Relaxed surfaces of SrTa2O6 (Pnma)

Miller indices refer to the conventional cell with roughly a = 11.1 Å, b = 7.6 Å, c = 5.6 Å. A slab's termination, or an adsorbate's site, needn't be the most stable one. Unless it was free, the lattice is the bulk crystal's, which may come from another functional.

A (201) slab (72 O, 12 Sr and 24 Ta atoms), relaxed in r2SCAN:
108
Lattice="7.638 0 0 0 15.7662 0 0 0 26.6864" pbc="T T F"
O 1.909 1.51 7.574
O 0.232 14.981 7.679
O 3.587 14.981 7.679
O 5.728 13.323 7.849
O 5.728 1.025 7.904
Sr 1.909 4.38 8.068
Ta 0.06 1.005 8.184
Ta 3.759 1.005 8.184
O 4.013 11.278 8.526
O 7.444 11.278 8.526
O 1.909 12.954 8.473
Ta 3.899 13.131 8.493
Ta 7.558 13.131 8.493
O 0.388 6.215 8.574
O 3.431 6.215 8.574
O 3.929 3.001 8.688
O 7.528 3.001 8.688
Sr 5.728 9.706 9.454
Sr 1.909 10.417 9.595
O 0.23 0.796 10.005
O 3.589 0.796 10.005
O 5.728 6.947 10.135
Ta 0.044 6.666 10.267
Ta 3.775 6.666 10.267
O 4.2 13.602 10.264
O 7.257 13.602 10.264
O 1.909 3.202 10.448
O 0.243 8.632 10.359
O 3.576 8.632 10.359
Ta 3.87 3.023 10.624
Ta 7.587 3.023 10.624
O 5.728 2.409 10.814
O 1.909 6.367 10.922
O 4.2 4.796 11.061
O 7.257 4.796 11.061
Sr 5.728 15.629 11.06
O 0.374 10.996 11.644
O 3.445 10.996 11.644
O 1.909 13.337 11.756
Sr 1.909 0.201 11.88
O 5.728 9.517 11.972
Ta 0.047 12.78 12.088
Ta 3.772 12.78 12.088
O 5.728 12.554 12.281
O 0.308 2.18 12.416
O 3.511 2.18 12.416
Ta 3.846 9.08 12.409
Ta 7.611 9.08 12.409
O 4.082 7.227 12.52
O 7.375 7.227 12.52
O 1.909 8.93 12.698
O 4.061 14.843 12.69
O 7.396 14.843 12.69
Sr 5.728 5.461 13.198
Sr 1.909 6.291 13.488
O 5.728 2.822 13.988
O 0.242 12.675 13.997
O 3.577 12.675 13.997
O 0.263 4.525 14.166
O 3.556 4.525 14.166
Ta 0.027 2.672 14.277
Ta 3.792 2.672 14.277
O 4.127 9.572 14.27
O 7.33 9.572 14.27
O 1.909 14.964 14.405
Ta 3.866 14.738 14.599
Ta 7.591 14.738 14.599
O 1.909 2.235 14.715
Sr 5.728 11.551 14.807
O 5.728 14.181 14.931
O 4.193 0.756 15.042
O 7.264 0.756 15.042
O 0.381 6.956 15.625
O 3.438 6.956 15.625
Sr 1.909 11.889 15.627
O 5.728 5.385 15.764
O 1.909 9.343 15.872
Ta 0.051 8.729 16.062
Ta 3.768 8.729 16.062
O 5.728 8.55 16.238
O 4.062 3.12 16.327
O 7.395 3.12 16.327
Ta 3.863 5.086 16.419
Ta 7.594 5.086 16.419
O 0.381 13.916 16.422
O 3.438 13.916 16.422
O 1.909 4.805 16.551
O 4.049 10.956 16.682
O 7.408 10.956 16.682
Sr 5.728 1.336 17.091
Sr 1.909 2.046 17.233
O 0.11 8.751 17.999
O 3.709 8.751 17.999
O 4.207 5.537 18.113
O 7.25 5.537 18.113
O 0.194 0.474 18.161
O 3.625 0.474 18.161
Ta 0.08 14.387 18.193
Ta 3.739 14.387 18.193
O 5.728 14.564 18.214
Ta 3.879 10.747 18.503
Ta 7.578 10.747 18.503
Sr 5.728 7.372 18.618
O 1.909 10.727 18.782
O 1.909 14.195 18.838
O 4.051 12.537 19.007
O 7.406 12.537 19.007
O 5.728 10.242 19.113

A (010) slab (48 O, 8 Sr and 16 Ta atoms), relaxed in r2SCAN:
72
Lattice="5.6253 0 0 0 11.0453 0 0 0 30.6759" pbc="T T F"
O 0.379 3.849 7.605
Sr 2.462 5.104 7.626
O 0.856 6.93 7.558
O 3.587 3.059 8.99
O 4.507 8.526 9.004
O 4.362 5.701 9.148
Ta 0.194 7.11 9.214
O 3.988 0.231 9.312
Ta 5.431 3.936 9.31
O 1.188 5.315 9.743
Ta 2.656 1.576 9.807
Ta 3.082 9.544 9.83
O 1.617 10.878 9.78
O 0.872 2.377 9.904
O 1.846 8.077 9.863
O 4.83 4.039 11.414
Sr 3.017 5.99 11.353
O 5.378 7.164 11.42
Sr 5.481 0.444 11.495
O 3.131 1.641 11.559
O 3.642 9.625 11.557
O 0.871 2.38 13.014
O 2.002 7.917 13.009
O 1.222 5.283 13.059
Ta 5.399 3.961 13.179
Ta 0.171 7.099 13.228
O 1.608 10.804 13.19
Ta 2.595 1.555 13.648
O 4.398 5.759 13.585
Ta 2.998 9.456 13.581
O 4.046 0.237 13.738
O 3.663 3.133 13.813
O 4.805 8.658 13.801
Sr 2.608 5.086 15.246
O 0.236 3.904 15.279
O 0.772 6.946 15.263
O 2.041 1.423 15.413
O 2.576 9.427 15.397
Sr 0.205 10.608 15.43
O 3.632 3.135 16.875
O 4.392 5.76 16.938
O 4.775 8.656 16.863
Ta 0.217 7.078 17.028
O 4.04 0.236 17.091
Ta 5.44 3.933 17.095
Ta 2.641 1.576 17.448
O 1.204 5.282 17.486
Ta 3.039 9.483 17.497
O 1.591 10.806 17.617
O 0.81 2.394 17.667
O 1.942 7.903 17.662
O 4.796 4.102 19.119
O 5.307 7.163 19.117
Sr 2.957 5.966 19.181
Sr 5.421 0.468 19.323
O 3.06 1.641 19.256
O 3.608 9.562 19.262
O 0.967 2.554 20.813
Ta 5.356 4.021 20.846
O 1.941 7.9 20.772
O 1.195 5.355 20.896
Ta 0.156 7.099 20.869
O 1.624 10.837 20.933
O 4.45 5.753 21.364
Ta 3.007 9.459 21.366
O 4.076 0.178 21.528
Ta 2.619 1.588 21.461
O 3.931 3.003 21.672
O 4.851 8.582 21.686
O 1.956 1.408 23.118
O 2.434 9.371 23.071
Sr 0.351 10.627 23.05

A (101) slab (72 O, 12 Sr and 24 Ta atoms), relaxed in r2SCAN:
108
Lattice="7.638 0 0 0 12.3952 0 0 0 30.421" pbc="T T F"
O 0.333 5.02 8.08
O 3.486 5.02 8.08
Sr 1.909 9.254 8.077
Sr 1.909 3.211 8.255
O 1.909 0.344 8.574
O 0.238 7.854 8.977
O 3.581 7.854 8.977
O 5.728 12.353 9.083
O 3.938 2.084 9.246
O 7.519 2.084 9.246
O 0.299 10.603 9.308
O 3.52 10.603 9.308
Ta 0.047 0.085 9.366
Ta 3.772 0.085 9.366
Ta 0.027 6.011 9.539
Ta 3.792 6.011 9.539
O 5.728 6.065 9.581
O 1.909 5.88 10.24
O 5.728 9.309 10.233
Ta 3.895 8.994 10.701
Ta 7.562 8.994 10.701
O 1.909 2.717 10.863
O 1.909 9.049 10.86
O 4.124 4.489 11.002
O 7.333 4.489 11.002
Ta 3.866 2.678 11.121
Ta 7.591 2.678 11.121
O 0.222 0.35 11.164
O 3.597 0.35 11.164
O 5.728 2.14 11.464
O 4.045 7.296 11.485
O 7.412 7.296 11.485
O 4.145 10.007 12.343
O 7.312 10.007 12.343
Sr 5.728 12.069 12.451
Sr 5.728 5.819 12.632
Sr 1.909 6.667 12.649
O 0.329 2.43 13.064
O 3.49 2.43 13.064
Sr 1.909 0.299 13.152
O 1.909 10.201 13.882
O 0.256 5.25 14.005
O 3.563 5.25 14.005
O 5.728 3.574 14.296
Ta 0.036 9.804 14.285
Ta 3.783 9.804 14.285
O 4.059 11.923 14.255
O 7.398 11.923 14.255
O 0.378 7.935 14.481
O 3.441 7.935 14.481
O 5.728 9.609 14.599
Ta 0.017 3.432 14.688
Ta 3.802 3.432 14.688
O 1.909 3.275 15.211
O 5.728 6.567 15.21
Ta 3.836 6.41 15.732
Ta 7.621 6.41 15.732
O 1.909 0.233 15.822
O 4.197 1.908 15.94
O 7.26 1.908 15.94
Ta 3.855 0.039 16.136
Ta 7.602 0.039 16.136
O 1.909 6.269 16.125
O 0.24 10.314 16.166
O 3.579 10.314 16.166
O 4.075 4.592 16.416
O 7.382 4.592 16.416
O 5.728 12.037 16.539
Sr 5.728 9.543 17.269
O 4.148 7.412 17.357
O 7.309 7.412 17.357
Sr 5.728 3.176 17.772
Sr 1.909 4.023 17.789
Sr 1.909 10.168 17.97
O 0.326 12.23 18.078
O 3.493 12.23 18.078
O 0.226 2.546 18.936
O 3.593 2.546 18.936
O 1.909 7.703 18.957
Ta 0.047 7.165 19.3
Ta 3.772 7.165 19.3
O 4.041 9.492 19.257
O 7.416 9.492 19.257
O 0.305 5.354 19.419
O 3.514 5.354 19.419
O 5.728 0.794 19.561
O 5.728 7.126 19.557
Ta 0.076 0.849 19.72
Ta 3.743 0.849 19.72
O 1.909 0.534 20.188
O 5.728 3.963 20.181
O 1.909 3.777 20.84
Ta 3.846 3.832 20.882
Ta 7.611 3.832 20.882
Ta 3.866 9.758 21.055
Ta 7.591 9.758 21.055
O 4.118 11.634 21.113
O 7.339 11.634 21.113
O 0.119 7.758 21.175
O 3.7 7.758 21.175
O 1.909 9.885 21.338
O 4.057 1.988 21.444
O 7.4 1.988 21.444
O 5.728 9.498 21.847
Sr 5.728 6.631 22.166
Sr 5.728 0.588 22.344
O 4.152 4.823 22.341
O 7.305 4.823 22.341
